Relaxed surfaces of Pd2Ga (Pnma)

Miller indices refer to the conventional cell with roughly a = 5.5 Å, b = 4.1 Å, c = 7.8 Å. A slab's termination, or an adsorbate's site, needn't be the most stable one. Unless it was free, the lattice is the bulk crystal's, which may come from another functional.

A (210) slab (20 Ga and 40 Pd atoms), relaxed in r2SCAN:
60
Lattice="7.8107 0 0 0 9.8097 0 0 0 24.1951" pbc="T T F"
Ga 0.821 2.962 7.239
Ga 3.084 7.867 7.239
Pd 1.576 0.562 7.26
Pd 2.329 5.467 7.26
Pd 3.347 2.815 7.453
Pd 0.558 7.72 7.453
Pd 4.364 0.152 7.765
Ga 4.838 4.875 7.817
Pd 7.352 5.057 7.765
Ga 6.878 9.78 7.817
Pd 6.184 2.472 7.889
Pd 5.532 7.377 7.889
Ga 3.042 1.447 9.505
Pd 1.638 3.916 9.472
Ga 0.863 6.351 9.505
Pd 2.268 8.821 9.472
Pd 0.481 1.314 9.644
Pd 3.425 6.219 9.644
Pd 4.441 3.553 9.999
Pd 7.275 8.458 9.999
Ga 6.972 3.429 10.139
Ga 4.744 8.334 10.139
Pd 5.517 0.965 10.196
Pd 6.199 5.869 10.196
Pd 2.281 2.36 11.729
Ga 3.067 4.807 11.743
Pd 1.625 7.264 11.729
Ga 0.838 9.712 11.743
Pd 0.522 4.67 11.932
Pd 3.384 9.575 11.932
Pd 7.289 2.005 12.263
Pd 4.427 6.91 12.263
Ga 4.743 1.867 12.452
Pd 5.53 4.315 12.466
Ga 6.973 6.772 12.452
Pd 6.186 9.22 12.466
Pd 1.611 0.805 13.999
Pd 2.294 5.71 13.999
Ga 0.838 3.246 14.056
Ga 3.067 8.151 14.056
Pd 3.37 3.122 14.196
Pd 0.536 8.026 14.196
Pd 4.386 0.455 14.551
Pd 7.33 5.36 14.551
Ga 6.948 0.323 14.69
Pd 6.173 2.759 14.723
Ga 4.768 5.228 14.69
Pd 5.543 7.664 14.723
Pd 1.627 4.203 16.306
Pd 2.279 9.108 16.306
Pd 0.459 1.618 16.43
Ga 2.973 1.8 16.378
Pd 3.446 6.522 16.43
Ga 0.932 6.704 16.378
Pd 4.463 3.86 16.742
Pd 7.253 8.765 16.742
Pd 5.482 1.208 16.935
Pd 6.234 6.113 16.935
Ga 6.99 3.713 16.956
Ga 4.726 8.618 16.956

A (013) slab (20 Ga and 40 Pd atoms), relaxed in r2SCAN:
60
Lattice="5.5455 0 0 0 14.4337 0 0 0 23.61" pbc="T T F"
Pd 3.729 2.399 7.337
Pd 5.303 4.753 7.343
Ga 3.901 7.15 7.316
Pd 4.589 9.616 7.337
Pd 3.015 11.97 7.343
Ga 4.417 14.367 7.316
Pd 1.809 0.196 7.555
Ga 1.223 2.685 7.556
Pd 0.963 7.412 7.555
Ga 1.55 9.902 7.556
Pd 2.544 5.051 7.696
Pd 0.229 12.268 7.696
Pd 5.347 1.338 9.33
Pd 2.971 8.555 9.33
Ga 3.925 3.81 9.435
Ga 4.393 11.027 9.435
Pd 4.681 6.263 9.567
Pd 3.637 13.48 9.567
Pd 0.915 3.99 9.767
Ga 1.665 6.421 9.755
Pd 1.858 11.206 9.767
Ga 1.108 13.638 9.755
Pd 2.557 1.696 9.882
Pd 0.216 8.913 9.882
Pd 2.992 5.127 11.491
Pd 5.326 12.344 11.491
Ga 3.909 0.424 11.653
Pd 4.634 2.844 11.692
Ga 4.409 7.641 11.653
Pd 3.684 10.061 11.692
Pd 0.912 0.558 11.918
Pd 1.861 7.775 11.918
Ga 1.636 2.978 11.957
Ga 1.136 10.195 11.957
Pd 0.22 5.492 12.119
Pd 2.553 12.709 12.119
Pd 2.989 1.707 13.728
Pd 5.329 8.923 13.728
Pd 3.688 6.63 13.843
Pd 4.631 13.847 13.843
Ga 4.438 4.199 13.855
Ga 3.88 11.415 13.855
Pd 1.908 4.356 14.043
Pd 0.865 11.573 14.043
Ga 1.153 6.809 14.175
Ga 1.62 14.026 14.175
Pd 0.199 2.064 14.28
Pd 2.574 9.281 14.28
Pd 5.316 5.568 15.914
Pd 3.002 12.785 15.914
Ga 4.323 0.718 16.054
Pd 3.736 3.207 16.055
Ga 3.995 7.935 16.054
Pd 4.582 10.424 16.055
Pd 1.817 1.003 16.273
Ga 1.128 3.469 16.294
Pd 2.531 5.866 16.267
Pd 0.956 8.22 16.273
Ga 1.645 10.686 16.294
Pd 0.242 13.083 16.267

A (100) slab (8 Ga and 16 Pd atoms), relaxed in r2SCAN:
24
Lattice="4.0459 0 0 0 7.8107 0 0 0 24.9137" pbc="T T F"
Pd 3.034 6.289 7.342
Pd 3.034 3.482 8.009
Ga 3.034 0.958 8.135
Ga 1.011 4.932 8.265
Pd 1.011 7.394 8.875
Pd 1.011 2.28 9.412
Pd 3.034 5.555 9.945
Pd 3.034 0.54 10.686
Ga 3.034 3.103 10.771
Ga 1.011 6.96 11.365
Pd 1.011 4.43 11.567
Pd 1.011 1.669 12.214
Pd 3.034 6.142 12.7
Pd 3.034 3.381 13.347
Ga 3.034 0.851 13.548
Ga 1.011 4.707 14.143
Pd 1.011 7.271 14.228
Pd 1.011 2.256 14.969
Pd 3.034 5.531 15.502
Pd 3.034 0.416 16.038
Ga 3.034 2.879 16.649
Ga 1.011 6.852 16.779
Pd 1.011 4.328 16.904
Pd 1.011 1.522 17.572

A (101) slab (12 Ga and 24 Pd atoms), relaxed in r2SCAN:
36
Lattice="4.0459 0 0 0 9.5791 0 0 0 26.9591" pbc="T T F"
Ga 3.034 9.336 7.284
Pd 1.011 1.612 7.532
Pd 1.011 4.624 7.9
Pd 3.034 6.762 7.902
Ga 3.034 3.168 8.013
Pd 1.011 8.64 8.549
Pd 3.034 0.998 9.479
Ga 1.011 6.398 9.678
Pd 3.034 4.867 9.971
Pd 1.011 2.814 10.078
Pd 3.034 7.821 10.487
Ga 1.011 0.255 10.81
Ga 3.034 2.961 11.654
Pd 1.011 4.969 11.935
Pd 3.034 0.426 12.361
Pd 1.011 7.897 12.446
Ga 3.034 6.36 12.642
Pd 1.011 2.28 13.04
Pd 3.034 4.141 13.919
Ga 1.011 0.06 14.317
Pd 3.034 8.103 14.514
Pd 1.011 5.995 14.598
Pd 3.034 1.452 15.024
Ga 1.011 3.46 15.305
Ga 3.034 6.166 16.149
Pd 1.011 8.179 16.472
Pd 3.034 3.606 16.881
Pd 1.011 1.554 16.988
Ga 3.034 0.023 17.281
Pd 1.011 5.422 17.48
Pd 3.034 7.36 18.41
Ga 1.011 3.253 18.947
Pd 3.034 1.796 19.059
Pd 1.011 9.238 19.057
Pd 3.034 4.808 19.427
Ga 1.011 6.664 19.675

A (112) slab (20 Ga and 40 Pd atoms), relaxed in r2SCAN:
60
Lattice="6.8645 0 0 -2.0952 10.1852 0 0 0 25.9373" pbc="T T F"
Pd 3.407 4.413 7.342
Ga 1.606 2.626 7.399
Ga 1.991 10.07 7.362
Pd 6.207 1.503 7.571
Pd 5.487 6.346 7.754
Pd 1.145 7.738 7.847
Pd 4.009 8.81 8.094
Pd 1.673 0.043 8.203
Ga 5.514 3.794 8.486
Pd 0.903 4.859 8.488
Pd 3.697 1.965 8.676
Ga 3.143 6.501 8.684
Ga -0.667 7.984 9.541
Ga 6.171 0.476 9.827
Pd 1.08 2.314 9.844
Pd 1.753 9.58 9.953
Pd 3.152 4.368 10.17
Pd 5.692 5.559 10.377
Pd 1.399 6.769 10.541
Pd 3.95 7.948 10.791
Pd 5.41 2.749 10.931
Ga 3.135 1.603 11.141
Pd -0.755 9.956 11.155
Ga 0.868 4.374 11.291
Pd 5.539 0.206 12.24
Ga 3.933 5.836 12.187
Ga 1.668 8.557 12.327
Pd -0.651 7.476 12.454
Pd 0.768 2.184 12.697
Pd 3.289 3.475 12.842
Pd -0.905 4.613 13.095
Pd 1.616 5.904 13.24
Pd 3.036 0.611 13.483
Ga -1.379 9.716 13.61
Pd 3.71 7.881 13.697
Ga 5.317 2.251 13.751
Ga 1.517 3.713 14.647
Ga -0.75 6.484 14.796
Pd 1.044 8.317 14.783
Pd 3.84 5.338 15.006
Pd 5.299 0.139 15.147
Pd 0.986 1.319 15.396
Pd 3.557 2.528 15.561
Pd 6.097 3.72 15.768
Pd -1.463 8.693 15.984
Pd 1.304 5.774 16.093
Ga 3.078 7.612 16.11
Ga 3.052 0.103 16.396
Ga 6.107 1.586 17.253
Pd 5.552 6.122 17.262
Pd 1.482 3.228 17.449
Ga 3.735 4.294 17.451
Pd 0.711 8.045 17.735
Pd 3.145 9.463 17.844
Pd 1.24 0.349 18.091
Pd 3.762 1.741 18.183
Pd 3.042 6.585 18.366
Ga 0.778 5.462 18.538
Pd 5.842 3.675 18.595
Ga 5.163 8.203 18.575
